Relaxed structures: R-3m Sr2NBr(10-14) on P63/mmc SrAgP(10-12)

3 cells of Sr2NBr(10-14) on 2 of SrAgP(10-12), with [20-2-1] along [1-210]; the film is strained by +2.5% and −4.6% in the plane and +0.6% along its normal. The learned potential PET-MAD placed the film on the substrate, for up to three pairs of terminations. DFT then relaxed up to 6 Å on each side of the interface, with the rest of the substrate held and the rest of the film rigid, and the same atoms of each slab alone.

The interface (32 Ag, 21 Br, 21 N, 32 P and 74 Sr atoms), relaxed in r2SCAN+rVV10:
180
Lattice="8.7879 0 0 0 11.2251 0 0 0 53.76" pbc="T T F"
Ag 2.199 1.333 6.552
Ag 6.593 1.333 6.552
P 0.003 6.691 6.575
P 4.397 6.691 6.575
Sr 2.199 4.588 6.722
Sr 6.593 4.588 6.722
Sr 4.393 9.913 6.966
Sr 8.787 9.913 6.966
P 0.003 1.975 7.201
P 4.397 1.975 7.201
Ag 2.2 7.655 7.205
Ag 6.594 7.655 7.205
Ag 0.002 3.762 9.07
Ag 4.396 3.762 9.07
P 2.199 9.411 9.153
P 6.593 9.411 9.153
Sr 0 6.971 9.623
Sr 4.394 6.971 9.623
Sr 2.196 1.386 9.688
Sr 6.59 1.386 9.688
P 2.198 4.546 10.1
P 6.592 4.546 10.1
Ag 0.003 10.215 10.13
Ag 4.397 10.215 10.13
P 0 0.702 11.957
P 4.394 0.702 11.957
Ag 2.197 6.314 11.957
Ag 6.591 6.314 11.957
Sr 0 3.938 12.423
Sr 4.394 3.938 12.423
Sr 2.197 9.55 12.423
Sr 6.591 9.55 12.423
Ag 2.197 1.562 12.889
Ag 6.591 1.562 12.889
P 0 7.174 12.889
P 4.394 7.174 12.889
P 2.197 3.282 14.754
P 6.591 3.282 14.754
Ag 0 8.894 14.754
Ag 4.394 8.894 14.754
Sr 0 0.905 15.22
Sr 4.394 0.905 15.22
Sr 2.197 6.518 15.22
Sr 6.591 6.518 15.22
Ag 0 4.142 15.686
Ag 4.394 4.142 15.686
P 2.197 9.754 15.686
P 6.591 9.754 15.686
Ag 2.197 0.249 17.551
Ag 6.591 0.249 17.551
P 0 5.861 17.551
P 4.394 5.861 17.551
Sr 2.197 3.485 18.017
Sr 6.591 3.485 18.017
Sr 0 9.098 18.017
Sr 4.394 9.098 18.017
P 0 1.109 18.483
P 4.394 1.109 18.483
Ag 2.197 6.721 18.483
Ag 6.591 6.721 18.483
Ag 0 2.829 20.348
Ag 4.394 2.829 20.348
P 2.197 8.441 20.348
P 6.591 8.441 20.348
Sr 2.197 0.453 20.814
Sr 6.591 0.453 20.814
Sr 0 6.065 20.814
Sr 4.394 6.065 20.814
P 2.197 3.689 21.28
P 6.591 3.689 21.28
Ag 0 9.302 21.28
Ag 4.394 9.302 21.28
Ag 2.183 5.399 23.063
Ag 6.601 5.387 23.095
P 0.002 11.098 23.111
P 4.391 11.084 23.16
Sr 4.393 2.973 23.582
Sr 2.171 8.679 23.557
Sr 6.619 8.675 23.588
Sr 8.786 2.986 23.728
P 4.394 6.172 24.055
P 8.781 6.233 24.062
Ag 6.624 0.644 24.206
Ag 2.16 0.631 24.251
Ag 4.397 7.913 25.91
Ag 0.003 7.974 26.032
P 6.683 2.46 26.117
Sr 2.178 5.635 26.091
P 2.051 2.451 26.17
Sr 6.601 5.652 26.196
Sr 4.427 11 26.428
P 2.22 8.943 26.524
P 6.574 8.9 26.606
Ag 4.374 2.921 26.748
Sr 8.732 11.094 26.757
Ag 8.668 3.293 27.526
Sr 1.798 1.62 29.396
Sr 1.718 9.008 29.429
N 0.048 11.012 29.485
Br 4.43 7.114 29.567
Sr 7.106 8.998 29.629
Br 4.42 10.963 29.563
Br 4.425 3.521 29.674
Sr 1.71 5.375 29.69
Sr 7.029 1.611 29.753
N 0.059 3.489 29.783
Sr 7.065 5.364 30.02
N 0.082 7.147 29.989
Sr 8.62 10.933 32.229
Sr 8.65 3.429 32.355
Sr 8.648 7.262 32.426
Br 2.498 1.585 32.49
N 6.912 1.594 32.48
Br 2.53 9.097 32.512
Br 2.514 5.328 32.613
N 6.897 5.315 32.552
N 6.883 9.104 32.559
Sr 5.151 7.229 32.74
Sr 5.16 10.945 32.725
Sr 5.15 3.451 32.768
Sr 6.791 1.6 35.186
Sr 6.791 5.342 35.186
Sr 6.791 9.084 35.186
Br 0.645 3.463 35.427
N 5.044 3.462 35.431
Br 0.645 7.205 35.427
N 5.044 7.203 35.431
Br 0.645 10.946 35.427
N 5.044 10.945 35.431
Sr 3.295 1.578 35.662
Sr 3.295 5.32 35.662
Sr 3.295 9.062 35.662
Sr 4.952 3.471 38.09
Sr 4.952 7.213 38.09
Sr 4.952 10.954 38.09
N 3.206 1.591 38.334
Br 7.595 1.592 38.33
N 3.206 5.332 38.334
Br 7.595 5.334 38.33
N 3.206 9.074 38.334
Br 7.595 9.075 38.33
Sr 1.456 3.449 38.565
Sr 1.456 7.191 38.565
Sr 1.456 10.932 38.565
Sr 3.114 1.6 40.993
Sr 3.114 5.342 40.993
Sr 3.114 9.084 40.993
N 1.367 3.462 41.237
Br 5.756 3.463 41.233
N 1.367 7.203 41.237
Br 5.756 7.205 41.233
N 1.367 10.945 41.237
Br 5.756 10.946 41.233
Sr 8.405 1.578 41.468
Sr 8.405 5.32 41.468
Sr 8.405 9.062 41.468
Sr 1.235 3.456 43.94
Sr 1.235 7.198 43.94
Sr 1.235 10.94 43.94
Br 3.843 1.587 44.126
N 8.289 1.586 44.126
Br 3.843 5.329 44.126
N 8.289 5.328 44.126
Br 3.843 9.07 44.126
N 8.289 9.07 44.126
Sr 6.512 3.456 44.288
Sr 6.512 7.198 44.288
Sr 6.512 10.94 44.288
Sr 8.072 1.587 46.783
N 6.285 3.457 46.778
Sr 8.072 5.329 46.783
N 6.285 7.199 46.778
Sr 8.072 9.071 46.783
N 6.285 10.94 46.778
Sr 4.703 1.589 47.176
Br 1.935 3.459 47.213
Sr 4.703 5.331 47.176
Br 1.935 7.201 47.213
Sr 4.703 9.072 47.176
Br 1.935 10.943 47.213

The strained slab of R-3m Sr2NBr(10-14) alone (21 Br, 21 N and 42 Sr atoms), relaxed in r2SCAN+rVV10:
84
Lattice="8.7879 0 0 0 11.2251 0 0 0 32" pbc="T T F"
Br 4.443 3.472 7.093
Br 4.443 7.213 7.093
Br 4.443 10.955 7.092
Sr 1.689 1.6 7.181
Sr 1.689 5.342 7.181
Sr 1.689 9.084 7.181
Sr 7.103 1.602 7.562
N 0.095 3.471 7.574
Sr 7.103 5.343 7.563
N 0.095 7.213 7.574
Sr 7.103 9.085 7.563
N 0.095 10.955 7.574
Sr 8.661 3.472 10.058
Sr 8.661 7.214 10.057
Sr 8.661 10.956 10.057
Br 2.536 1.601 10.19
N 6.878 1.603 10.195
Br 2.536 5.343 10.19
N 6.878 5.344 10.195
Br 2.536 9.085 10.19
N 6.878 9.086 10.195
Sr 5.147 3.472 10.389
Sr 5.147 7.214 10.389
Sr 5.147 10.956 10.388
Sr 6.771 1.607 12.858
Sr 6.771 5.349 12.858
Sr 6.772 9.09 12.858
Br 0.626 3.47 13.099
N 5.025 3.468 13.103
Br 0.626 7.211 13.099
N 5.025 7.21 13.103
Br 0.626 10.953 13.099
N 5.025 10.952 13.103
Sr 3.275 1.585 13.334
Sr 3.275 5.327 13.334
Sr 3.275 9.068 13.334
Sr 4.933 3.478 15.762
Sr 4.933 7.22 15.762
Sr 4.933 10.961 15.762
N 3.186 1.598 16.006
Br 7.575 1.599 16.002
N 3.186 5.339 16.006
Br 7.575 5.34 16.002
N 3.186 9.081 16.006
Br 7.575 9.082 16.002
Sr 1.437 3.456 16.237
Sr 1.437 7.198 16.237
Sr 1.437 10.939 16.237
Sr 3.094 1.607 18.665
Sr 3.094 5.349 18.665
Sr 3.094 9.09 18.665
N 1.348 3.468 18.909
Br 5.737 3.47 18.905
N 1.348 7.21 18.909
Br 5.737 7.211 18.905
N 1.348 10.952 18.909
Br 5.737 10.953 18.905
Sr 8.386 1.585 19.14
Sr 8.386 5.327 19.14
Sr 8.386 9.068 19.14
Sr 1.216 3.463 21.612
Sr 1.216 7.205 21.612
Sr 1.216 10.946 21.612
Br 3.824 1.594 21.798
N 8.269 1.593 21.798
Br 3.824 5.335 21.798
N 8.269 5.335 21.798
Br 3.824 9.077 21.798
N 8.269 9.077 21.798
Sr 6.493 3.463 21.96
Sr 6.493 7.205 21.96
Sr 6.493 10.946 21.96
N 6.266 3.464 24.45
N 6.266 7.206 24.45
N 6.266 10.947 24.45
Sr 8.052 1.594 24.456
Sr 8.052 5.336 24.456
Sr 8.052 9.078 24.456
Sr 4.683 1.596 24.848
Sr 4.683 5.338 24.848
Sr 4.683 9.079 24.848
Br 1.916 3.466 24.885
Br 1.916 7.208 24.885
Br 1.916 10.95 24.885
